Relaxed surfaces of CsAg (I41md)

Miller indices refer to the conventional cell with roughly a = 4.8 Å, c = 18.4 Å. A slab's termination, or an adsorbate's site, needn't be the most stable one. Unless it was free, the lattice is the bulk crystal's, which may come from another functional.

A (101) slab (6 Ag and 6 Cs atoms), relaxed in r2SCAN with the first 4 atoms held:
12
Lattice="4.7737 0 0 -2.3869 9.5358 0 0 0 29.0899" pbc="T T F"
Cs 2.387 3.285 12.812
Ag 0 6.108 13.542
Ag 0 1.041 14.697
Cs 2.387 7.157 16.278
Cs 2.39 4.336 8.31
Ag 0 2.528 10.161
Ag 0.008 5.404 10.802
Cs 2.388 8.333 11.624
Cs 2.386 1.861 17.489
Ag 0.001 4.777 18.144
Ag 2.386 9.337 19.478
Cs 2.388 6.02 20.549

A (103) slab (8 Ag and 8 Cs atoms), relaxed in r2SCAN with the first 8 atoms held:
16
Lattice="4.7737 0 0 -2.3869 11.6837 0 0 0 29.4833" pbc="T T F"
Cs 2.387 0.731 11.962
Ag 2.387 9.608 12.806
Cs 2.387 5.841 12.905
Ag 0 3.034 13.749
Cs 0 9.489 15.734
Ag 2.387 6.682 16.578
Cs 2.387 2.915 16.677
Ag 0 0.109 17.521
Cs 2.387 3.562 8.485
Ag 0 0.85 8.934
Cs 2.387 8.91 9.243
Ag 0 6.105 9.683
Ag 2.387 9.014 18.392
Cs 0 6.163 19.512
Cs 0 11.511 20.221
Ag 2.387 3.446 20.301

A (102) slab (14 Ag and 14 Cs atoms), relaxed in r2SCAN with the first 14 atoms held:
28
Lattice="4.7737 0 0 0 20.7868 0 0 0 31.2214" pbc="T T F"
Cs 2.387 1.918 12.43
Cs 2.387 7.114 12.43
Ag 0 4.508 13.77
Ag 0 20.098 13.77
Cs 0 11.215 14.551
Cs 0 16.411 14.551
Ag 2.387 8.608 15.89
Ag 2.387 13.805 15.89
Cs 2.387 4.922 16.671
Cs 2.387 20.512 16.671
Ag 0 2.315 18.01
Ag 0 17.905 18.01
Cs 0 9.022 18.791
Cs 0 14.219 18.791
Cs 2.387 4.07 8.241
Ag 0 1.887 9.667
Cs 0 18.975 10.322
Cs 0 13.48 10.668
Ag 0 4.483 10.945
Ag 2.387 16.251 11.339
Ag 2.387 10.887 11.596
Ag 0 20.576 19.409
Ag 2.387 6.43 20.106
Ag 2.387 11.621 20.143
Cs 2.387 2.716 20.636
Cs 2.387 18.065 20.924
Ag 0 15.557 22.285
Cs 0 12.128 22.805
